Relaxed structures: Mo3Ba on amorphous Al2O3

The learned potential PET-MAD made the oxide and the electrode by melting and quenching. DFT then relaxed the atoms toward forces of 0.1 eV/Å.

A periodic stack of oxide and electrode (Al58Ba11Mo33O87), relaxed in r2SCAN:
189
Lattice="10.5 0 0 0 10.5 0 0 0 27.3211" pbc="T T T"
O 1.389 1.832 0.079
Al 2.946 5.778 0.212
O 6.31 3.513 0.326
O 2.69 3.97 0.251
O 9.158 4.505 0.318
Al 0.395 0.385 0.503
O 6.622 5.994 0.509
Al 5.83 1.812 0.578
O 4.066 1.385 0.778
O 1.789 9.744 0.92
Al 3.614 10.111 0.908
Al 2.728 2.495 1.127
O 1.181 6.013 1.078
Al 1.233 7.854 1.103
Al 7.578 4.666 1.238
Al 5.745 7.492 1.191
O 9.844 8.164 1.322
Al 10.26 5.182 1.534
O 4.146 6.472 1.559
O 5.012 9.306 1.678
O 10.212 1.016 2.025
O 6.343 1.31 2.192
O 8.849 5.998 2.335
O 6.683 7.556 2.686
O 2.042 7.771 2.749
Al 8.546 7.87 2.738
O 8.129 9.653 2.663
Al 6.359 10.049 2.717
O 2.333 2.281 2.84
O 0.287 4.027 2.761
Al 0.536 2.292 2.938
O 7.481 3.99 2.866
Al 3.343 6.503 3.175
Al 9.275 0.327 3.482
Al 6.706 2.543 3.552
O 2.74 4.916 3.767
Al 8.171 5.399 3.934
O 4.98 2.854 4.11
Al 1.13 8.309 4.132
O 7.924 1.356 4.166
Al 3.153 3.111 4.271
Al 0.893 4.875 4.339
O 10.275 9.438 4.303
O 5.891 9.496 4.322
O 10.443 1.553 4.386
Al 6.113 7.563 4.441
O 8.478 7.276 4.466
O 4.272 7.263 4.559
O 6.518 5.763 4.709
O 9.579 4.793 4.883
O 0.936 6.665 4.868
O 2.252 9.121 5.217
O 1.525 3.445 5.35
O 7.058 3.211 5.569
O 3.488 1.726 5.698
Al 5.212 2.42 5.907
Al 7.993 1.65 5.974
Al 0.442 2.104 5.96
Al 3.466 8.015 5.994
Al 2.806 0.135 6.074
Al 5.939 9.808 6.062
Al 10.201 9.79 6.135
Al 6.454 4.794 6.178
Al 8.284 7.368 6.25
O 6.688 8.158 6.254
O 8.754 0.126 6.407
O 6.238 1.018 6.418
O 1.077 0.501 6.585
Al 9.399 4.532 6.636
O 4.222 9.553 6.606
O 9.445 2.745 6.72
Al 0.793 6.851 6.674
O 4.985 3.999 6.764
O 9.938 8.071 6.757
O 7.965 5.624 6.901
O 2.486 7.073 7.093
O 0.278 5.337 7.36
Ba 2.822 4.49 7.945
Ba 1.627 10.167 10.436
Ba 6.483 9.544 11.03
Ba 5.882 5.536 11.109
Ba 0.778 6.065 11.262
Ba 9.186 2.628 11.493
Mo 10.348 8.997 12.722
Ba 3.604 2.12 12.851
Mo 2.883 8.104 13.062
Mo 8.492 7.51 13.599
Mo 10.081 0.641 13.807
Mo 7.633 10.204 13.795
Mo 7.2 2.261 13.959
Mo 6.683 4.832 13.997
Mo 9.264 4.992 14.041
Mo 3.601 5.822 13.981
Mo 5.801 7.469 14.035
Mo 4.958 9.805 14.373
Mo 0.829 6.91 14.526
Mo 1.442 4.348 14.605
Mo 2 9.643 14.591
Mo 9.746 2.824 15.247
Mo 4.689 3.951 15.236
Mo 9.788 9.129 15.4
Mo 5.89 1.562 15.802
Mo 3.633 8.01 15.789
Mo 8.402 6.699 16.008
Mo 8.293 0.796 16.087
Mo 7.488 3.889 16.134
Mo 6.754 9.035 16.108
Mo 5.532 6.236 16.367
Mo 2.678 5.624 16.536
Mo 10.424 5.117 16.742
Mo 0.889 7.808 16.93
Mo 8.712 8.949 17.624
Ba 1.689 0.562 17.673
Mo 7.778 5.314 18.358
Mo 6.659 7.317 18.445
Mo 3.3 7.849 18.376
Ba 4.45 3.578 18.566
Mo 9.796 6.671 18.607
Mo 2.004 5.93 18.889
Ba 8.72 2.438 19.088
O 3.036 9.589 19.535
Ba 5.754 10.269 19.855
O 0.594 2.274 20.419
O 2.592 4.541 20.479
Al 4.679 7.182 20.608
O 6.406 7.687 20.573
Al 6.553 4.605 20.729
O 6.012 2.829 20.84
O 0.641 9.728 20.876
O 4.955 5.451 21.097
Al 0.544 6.385 21.058
Al 2.348 9.107 21.146
O 9 0.341 21.348
Al 0.21 0.868 21.336
Al 1.316 3.606 21.277
O 9.562 7.354 21.251
Al 7.789 7.053 21.479
O 1.81 7.445 21.835
O 4.2 8.637 21.78
Al 9.605 9.086 21.789
Al 3.745 4.441 21.938
O 7.395 5.447 22.23
O 6.765 0.54 22.322
O 0.465 4.896 22.257
O 2.548 3.033 22.4
Al 5.904 2.124 22.509
O 7.924 8.499 22.552
O 2.37 10.185 22.73
Al 8.547 1.243 22.925
O 10.426 1.351 23.06
O 4.934 3.585 23.075
O 4.514 1.003 23.239
O 7.59 2.764 23.169
Al 4.078 9.659 23.277
O 3.387 5.549 23.386
Al 2.461 7.026 23.405
O 10.365 9.225 23.391
Al 7.051 9.698 23.419
Al 3.249 2.119 23.722
Al 7.511 4.464 23.707
Al 1.038 0.106 23.921
Al 0.238 5.089 24.012
O 0.915 6.707 24.308
O 3.302 8.276 24.3
O 8.179 0.183 24.399
O 5.669 9.355 24.418
O 9.043 4.845 24.538
Al 4.425 4.628 24.551
O 1.946 1.429 24.756
Al 0 8.197 24.789
O 6.254 4.749 24.964
O 3.517 3.218 25.132
O 0.716 4.026 25.414
O 1.16 9.453 25.444
Al 1.964 2.846 25.945
O 9.266 7.745 25.853
Al 2.704 8.723 25.873
Al 8.242 0.835 26.026
O 8.868 2.372 26.007
Al 9.513 3.903 26.007
O 4.235 5.558 26.21
Al 5.798 9.606 26.176
O 6.517 0.715 26.64
O 4.059 9.627 26.568
Al 5.822 4.963 26.663
O 2.368 7.467 27.012
O 9.342 10.326 27.026
O 6.855 8.559 27.223
Al 8.744 8.614 27.215

A periodic stack of oxide and electrode (Al58Ba11Mo33O87), relaxed in r2SCAN:
189
Lattice="10.5 0 0 0 10.5 0 0 0 27.9776" pbc="T T T"
O 4.668 2.704 0.086
O 10.304 7.677 0.15
O 5.894 0.046 0.197
O 4.068 5.61 0.285
O 6.888 4.486 0.366
Al 5.851 8.858 0.39
O 0.538 1.892 0.57
Al 0.792 3.653 0.63
Al 5.221 4.316 0.661
O 7.579 8.343 0.72
Al 5.672 1.496 1.028
Al 2.525 5.567 1.175
O 0.494 9.869 1.224
Al 8.045 3.699 1.366
O 7.405 1.984 1.493
O 9.81 4.197 1.454
O 4.585 8.427 1.465
O 2.287 3.87 1.712
Al 0.351 8.189 1.914
O 1.703 6.908 1.983
Al 0.746 0.885 2.093
Al 7.764 7.912 2.449
O 4.709 1.576 2.549
O 4.976 4.234 2.47
O 9.35 7.124 2.527
Al 8.063 0.795 2.672
Al 3.463 2.966 2.756
O 2.285 1.185 2.875
O 7.932 4.66 2.908
Al 9.593 5.375 2.864
O 6.311 6.974 2.903
O 9.77 1.152 3.036
Al 4.734 7.89 3.076
O 7.709 9.563 3.145
Al 6.282 5.211 3.285
Al 3.767 0.433 3.564
O 3.658 6.646 3.765
Al 1.824 6.921 3.807
O 0.83 8.452 3.784
O 0.594 5.392 3.912
O 4.462 9.359 4.105
O 7.56 1.478 4.198
O 2.862 3.486 4.392
Al 9.329 1.495 4.876
Al 1.221 3.951 4.906
O 6.391 5.237 5.006
Al 7.827 9.446 5.002
O 10.42 2.833 5.092
O 3.863 1.157 5.16
O 7.74 7.777 5.258
O 9.403 10.208 5.292
Al 0.341 9.129 5.444
Al 3.745 6.388 5.618
O 2.015 6.742 5.595
Al 6.83 1.593 5.804
Al 3.798 2.921 5.884
O 9.167 5.373 5.859
O 6.505 10.277 5.931
Al 7.622 6.226 5.974
Al 4.938 9.295 5.959
Al 0.291 6.196 6.098
O 4.84 7.584 6.162
O 1.52 10.119 6.237
O 5.617 2.795 6.258
O 4.058 4.779 6.348
O 8.393 2.176 6.381
O 0.97 4.606 6.539
Al 5.794 4.553 6.519
Al 2.892 0.589 6.583
O 10.431 7.831 6.577
Al 9.546 3.657 6.709
O 2.791 2.237 7.145
O 4.05 9.989 7.329
O 6.878 5.519 7.447
Ba 1.678 8.583 8.598
Ba 1.59 3.526 8.965
Ba 5.76 10.088 9.732
Ba 7.84 4.827 9.798
Mo 0.161 10.168 11.735
Mo 2.957 5.072 11.777
Mo 1.381 1.988 11.955
Mo 4.116 2.719 11.985
Mo 1.718 7.503 11.966
Mo 0.302 5.088 12.139
Mo 9.414 7.823 12.114
Mo 2.916 10.368 12.15
Mo 9.354 2.758 12.48
Mo 5.519 5.559 12.504
Mo 4.244 7.986 12.47
Mo 8.253 0.207 12.567
Mo 6.656 2.743 12.636
Mo 5.54 0.275 12.944
Mo 6.8 8.192 13.054
Mo 8.223 5.723 13.262
Mo 0.407 0.871 13.909
Mo 1.611 3.686 13.939
Mo 3.019 6.113 14.096
Mo 1.584 8.722 14.1
Mo 4.336 3.6 14.163
Mo 3.095 0.941 14.312
Mo 9.354 8.758 14.255
Mo 0.129 6.335 14.373
Mo 8.281 1.225 14.736
Mo 6.965 3.913 14.748
Mo 5.548 6.368 14.708
Mo 9.645 3.697 14.811
Mo 4.253 8.901 14.811
Mo 5.56 1.327 15.14
Mo 6.92 9.621 15.272
Mo 1.243 4.981 16.062
Mo 2.53 7.29 16.111
Ba 7.977 6.559 16.724
Ba 0.458 10.279 16.912
Ba 4.29 4.328 17.388
Ba 8.223 2.441 17.954
Ba 4.454 10.084 17.959
Ba 0.426 6.096 19.151
Ba 6.431 7.629 20.4
O 8.762 3.236 20.682
Al 7.389 4.332 20.72
O 5.437 0.117 20.815
O 3.962 8.111 20.821
O 2.136 5.469 21.03
O 1.229 8.029 20.986
Al 2.667 7.088 21.423
O 2.588 0.032 21.531
O 0.781 2.719 21.537
O 6.08 3.061 21.49
Al 4.182 9.681 21.592
O 10.327 0.262 21.691
Al 6.319 1.303 21.785
O 3.187 2.951 21.829
Al 1.086 9.547 21.759
Al 9.547 2.202 21.873
Al 9.04 6.825 21.875
O 8.028 1.036 21.993
Al 1.774 4.114 22.014
Al 2.056 1.602 22.125
O 7.6 5.676 22.143
O 8.323 8.491 22.064
Al 4.662 3.723 22.33
O 4.914 5.443 22.361
Al 8.854 10.069 22.519
O 2.643 7.162 23.246
O 4.672 9.176 23.2
O 5.686 1.153 23.427
Al 6.342 5.533 23.388
O 9.926 6.678 23.453
O 0.932 9.166 23.506
O 9.708 2.787 23.637
O 1.584 1.305 23.806
O 1.698 4.211 23.825
Al 0.993 7.453 23.881
O 4.453 3.53 24.132
O 6.877 4.021 24.228
Al 4.129 7.659 24.154
O 5.934 7.029 24.3
O 9.216 10.344 24.254
Al 0.491 0.051 24.635
Al 5.084 10.33 24.601
Al 5.848 2.462 24.687
Al 0.874 2.734 24.705
Al 8.464 3.363 24.769
Al 3.139 4.405 24.926
Al 9.489 6.263 25.161
O 6.699 9.688 25.277
O 7.532 1.954 25.432
O 3.703 6.065 25.418
O 3.879 9.041 25.425
O 0.648 6.859 25.532
Al 8.125 0.291 25.594
O 9.289 4.631 25.611
Al 6.723 7.938 25.574
O 4.763 1.312 25.653
O 0.14 1.533 25.844
O 2.475 3.15 26.034
O 8.398 7.504 26.001
O 0.989 9.669 26.139
Al 2.663 9.443 26.657
Al 3.564 1.911 26.793
Al 4.093 6.827 26.974
O 5.631 7.707 26.972
O 9.047 10.214 27.052
Al 1.057 6.889 27.209
Al 0.351 0.483 27.333
O 2.705 0.521 27.4
O 2.608 7.76 27.353
Al 8.89 8.487 27.49
O 1.317 5.25 27.846

A periodic stack of oxide and electrode (Al58Ba11Mo33O87), relaxed in r2SCAN:
189
Lattice="10.5 0 0 0 10.5 0 0 0 28.3586" pbc="T T T"
Al 3.805 1.528 0.136
O 8.071 9.899 0.079
O 4.695 3.059 0.229
O 5.77 7.834 0.333
Al 9.377 5.535 0.426
O 5.153 0.233 0.517
Al 2.122 5.863 0.51
Al 4.495 9.087 0.613
O 8.813 3.825 0.675
Al 6.308 3.481 0.78
Al 9.902 9.873 0.779
Al 6.857 0.304 0.97
O 7.231 2 1.038
O 8.276 6.677 0.984
O 9.95 1.106 1.062
O 0.474 5.391 1.087
O 1.254 9.829 1.052
O 2.38 7.436 1.349
Al 1.327 1.102 1.507
Al 6.678 6.748 1.51
O 5.856 5.11 1.608
Al 9.003 2.407 1.814
O 3.117 1.578 2.019
O 2.668 4.829 2.068
O 9.564 8.984 2.256
O 4.128 9.185 2.374
O 0.396 2.853 2.523
Al 0.977 4.541 2.588
Al 4.317 5.071 2.567
O 6.895 10.043 2.65
Al 3.016 7.881 2.896
O 6.923 7.446 3.199
Al 8.115 8.814 3.245
O 0.925 0.43 3.337
O 8.253 2.322 3.386
O 4.283 6.668 3.354
Al 3.755 2.275 3.497
Al 0.304 9.294 3.524
Al 5.284 9.976 3.499
O 4.694 3.82 3.753
O 5.17 1.202 4.027
O 1.691 8.24 4.032
Al 0.746 1.996 4.074
O 0.447 5.06 4.121
Al 7.013 1.781 4.45
Al 5.602 7.253 4.443
O 2.326 2.751 4.538
O 9.323 8.922 4.604
O 5.164 8.889 4.861
O 7.542 0.526 5.524
O 10.374 1.655 5.528
Al 5.317 4.177 5.462
O 5.989 5.864 5.497
O 6.693 3.078 5.671
Al 10.415 5.339 5.725
O 2.571 6.042 5.738
Al 2.495 4.286 5.809
Al 1.8 7.607 5.797
O 8.755 4.92 6.118
O 0.106 7.07 6.217
Al 9.024 0.749 6.327
Al 9.317 8.326 6.287
O 3.992 3.654 6.421
O 0.898 4.056 6.656
Al 7.376 5.991 6.69
O 2.053 9.09 6.726
Ba 4.004 0.484 6.753
O 7.856 7.607 6.8
Al 7.899 3.54 6.931
Al 0.347 2.429 7.081
O 9.794 9.846 7.104
O 9.028 2.269 7.463
O 1.357 1.243 7.848
O 7.001 4.729 7.882
Al 0.999 9.916 7.992
Ba 6.322 4.814 10.476
Ba 10.436 7.368 10.487
Ba 1.665 1.486 10.935
Ba 4.161 8.86 10.959
Ba 7.874 0.747 11.158
Mo 4.745 2.337 12.26
Mo 8.249 6.66 13.147
Mo 0.067 5.226 13.156
Mo 2.885 3.917 13.332
Mo 2.874 6.573 13.251
Mo 8.439 4.017 13.468
Mo 5.12 5.138 13.54
Mo 5.825 7.793 13.65
Mo 0.638 7.903 13.583
Mo 0.69 2.743 13.914
Mo 8.685 9.086 13.873
Mo 6.095 10.377 13.972
Mo 3.617 1.369 14.079
Mo 6.352 2.547 14.056
Mo 3.368 9.065 14.082
Mo 0.953 0.074 14.32
Mo 8.89 1.397 14.316
Mo 1.852 5.391 15.225
Mo 7.1 5.246 15.317
Mo 9.479 6.613 15.307
Mo 4.349 6.54 15.726
Mo 1.78 8.038 15.729
Mo 9.692 4.028 15.767
Mo 4.409 4.056 15.798
Mo 6.96 7.984 15.759
Mo 1.889 2.693 16.011
Mo 7.286 0.177 16.119
Mo 9.753 9.423 16.072
Mo 4.572 9.3 16.151
Mo 5.022 1.561 16.266
Mo 2.199 0.136 16.394
Mo 7.305 2.911 16.431
Mo 9.916 1.536 16.491
Ba 1.154 6.643 18.484
Ba 7.13 5.648 18.604
Ba 3.2 3.109 18.936
Ba 6.675 10.2 19.296
Ba 0.492 0.288 19.628
O 9.361 5.823 20.239
Al 9.149 7.624 20.385
O 1.428 5.06 20.719
O 0.054 2.685 20.821
O 0.309 8.279 20.799
Al 10.238 4.436 20.871
O 8.948 0.507 21.516
O 3.952 3.856 21.491
O 2.611 1.062 21.664
Al 9.429 2.117 22.049
O 6.538 5.737 21.968
O 8.311 8.081 22.033
O 8.819 3.841 22.134
Al 2.282 5.317 22.218
Al 3.796 10.314 22.228
Al 1.101 8.245 22.343
Al 2.984 2.593 22.354
Al 5.049 4.848 22.426
O 2.815 8.706 22.417
Al 8.882 9.664 22.638
O 3.847 6.1 22.829
Al 7.059 7.209 22.902
Al 7.599 4.662 23.04
O 1.211 6.58 23.01
O 1.936 3.835 23.177
O 0.027 9.299 23.373
O 6.102 3.813 23.545
Al 3.929 7.825 23.569
O 5.729 8.097 23.559
O 9.51 1.866 23.842
O 3.78 2.342 23.878
O 7.684 10.062 23.862
O 7.876 6.09 24.097
O 4.189 10.069 24.103
Al 5.961 9.863 24.415
Al 5.321 2.58 24.675
O 10.096 4.795 24.747
Al 0.849 6.036 24.654
Al 2.753 3.598 24.873
Al 8.277 1.002 24.978
O 6.473 1.302 25.029
Al 10.223 3.055 25.015
O 3.242 7.866 25.215
Al 0.187 9.236 25.17
O 2.323 5.311 25.293
O 10.326 7.406 25.27
O 1.373 2.575 25.559
Al 8.876 6.337 25.586
O 4.369 3.613 25.786
O 1.604 10.076 25.825
O 9.249 10.151 25.819
Al 3.638 9.627 25.935
O 8.874 2.525 26.121
O 5.548 9.185 26.085
Al 3.167 6.468 26.416
O 7.789 7.614 26.428
Al 1.957 1.187 26.538
O 5.063 6.244 26.451
O 3.698 0.891 26.648
Al 6.027 7.649 26.827
O 9.091 5.3 27.026
Al 8.687 8.999 27.067
Al 4.85 4.486 27.221
Al 8.326 3.709 27.28
O 1.687 6.916 27.39
O 6.636 4.096 27.471
O 3.307 8.973 27.699
O 3.379 5.23 27.841
O 10.276 8.725 27.79
O 1.945 1.66 28.235
Al 1.629 8.474 28.281
